Relaxed structures: LaOBr on HfS3

In the stack, the two sheets are strained by up to about 3% to share a cell.

The stack (Br20Hf18La20O20S54), relaxed in r2SCAN+rVV10:
132
Lattice="8.9296 0 0 0.0549 18.4145 0 0 0 29.0232" pbc="T T F"
S 1.234 0.127 7.004
S 2.423 1.825 6.996
S 7.192 2.174 7.004
S 8.382 3.871 6.997
S 4.224 4.221 7.008
S 5.413 5.917 6.999
S 1.252 6.265 7.004
S 2.441 7.962 6.997
S 7.211 8.311 7.004
S 8.4 10.008 6.997
S 4.243 10.359 7.008
S 5.431 12.056 6.999
S 1.271 12.404 7.004
S 2.46 14.101 6.997
S 7.228 14.45 7.004
S 8.418 16.146 6.997
S 4.261 16.496 7.008
S 5.449 18.193 6.999
Hf 0.346 2.003 8.55
Hf 6.304 4.047 8.553
Hf 3.335 6.096 8.553
Hf 0.363 8.139 8.551
Hf 6.324 10.186 8.551
Hf 3.352 12.234 8.553
Hf 0.382 14.278 8.551
Hf 6.343 16.324 8.554
Hf 3.37 18.37 8.551
S 4.805 1.999 9.464
S 1.841 4.052 9.471
S 7.8 6.09 9.473
S 4.833 8.142 9.468
S 1.857 10.186 9.461
S 7.816 12.232 9.467
S 4.847 14.279 9.474
S 1.878 16.323 9.471
S 7.841 18.372 9.463
S 1.831 0.981 10.404
S 7.793 3.026 10.403
S 4.821 5.073 10.403
S 1.849 7.118 10.403
S 7.809 9.163 10.403
S 4.84 11.211 10.404
S 1.868 13.259 10.403
S 7.829 15.301 10.402
S 4.856 17.348 10.403
Hf 6.298 0.98 11.31
Hf 3.324 3.022 11.319
Hf 0.356 5.069 11.327
Hf 6.319 7.123 11.323
Hf 3.345 9.168 11.312
Hf 0.373 11.207 11.313
Hf 6.331 13.251 11.322
Hf 3.365 15.305 11.327
Hf 0.395 17.352 11.319
S 5.413 2.868 12.818
S 4.23 7.291 12.835
S 2.453 11.044 12.845
S 7.236 17.516 12.829
S 8.367 0.798 12.893
S 4.236 1.165 12.898
S 1.244 3.196 12.869
S 2.438 4.89 12.888
S 7.201 5.26 12.898
S 8.409 6.944 12.866
S 5.416 8.99 12.894
S 1.272 9.343 12.873
S 7.231 11.38 12.875
S 8.412 13.082 12.853
S 4.251 13.437 12.884
S 5.455 15.124 12.878
S 1.286 15.485 12.882
S 2.477 17.182 12.869
Br 2.095 1.094 16.288
Br 5.678 2.927 16.331
Br 0.324 4.78 16.291
Br 3.903 6.61 16.326
Br 7.477 8.458 16.293
Br 2.128 10.294 16.334
Br 5.703 12.146 16.293
Br 0.356 13.98 16.321
Br 3.922 15.822 16.292
Br 7.51 17.663 16.334
La 4.772 0.17 17.929
La 8.354 2.011 17.929
La 2.998 3.853 17.931
La 6.579 5.696 17.929
La 1.224 7.535 17.93
La 4.804 9.376 17.929
La 8.378 11.219 17.931
La 3.029 13.062 17.929
La 6.604 14.901 17.929
La 1.254 16.743 17.93
O 0.313 0.172 19.156
O 6.563 1.089 19.167
O 3.885 2.011 19.157
O 1.21 2.933 19.165
O 7.467 3.854 19.153
O 4.789 4.774 19.166
O 2.11 5.692 19.156
O 8.365 6.615 19.165
O 5.691 7.536 19.156
O 3.014 8.456 19.165
O 0.336 9.377 19.156
O 6.59 10.297 19.164
O 3.917 11.22 19.156
O 1.238 12.139 19.167
O 7.49 13.059 19.154
O 4.817 13.982 19.164
O 2.141 14.902 19.158
O 8.393 15.822 19.167
O 5.715 16.741 19.154
O 3.041 17.663 19.163
La 2.099 1.091 20.392
La 5.677 2.932 20.389
La 0.323 4.773 20.393
La 3.901 6.614 20.391
La 7.478 8.456 20.392
La 2.126 10.298 20.389
La 5.704 12.139 20.392
La 0.351 13.981 20.391
La 3.93 15.822 20.392
La 7.505 17.663 20.389
Br 4.775 0.17 22.017
Br 8.351 2.012 22.018
Br 3 3.854 22.018
Br 6.577 5.694 22.017
Br 1.225 7.537 22.018
Br 4.802 9.378 22.017
Br 8.378 11.219 22.018
Br 3.028 13.061 22.018
Br 6.605 14.901 22.017
Br 1.252 16.744 22.018
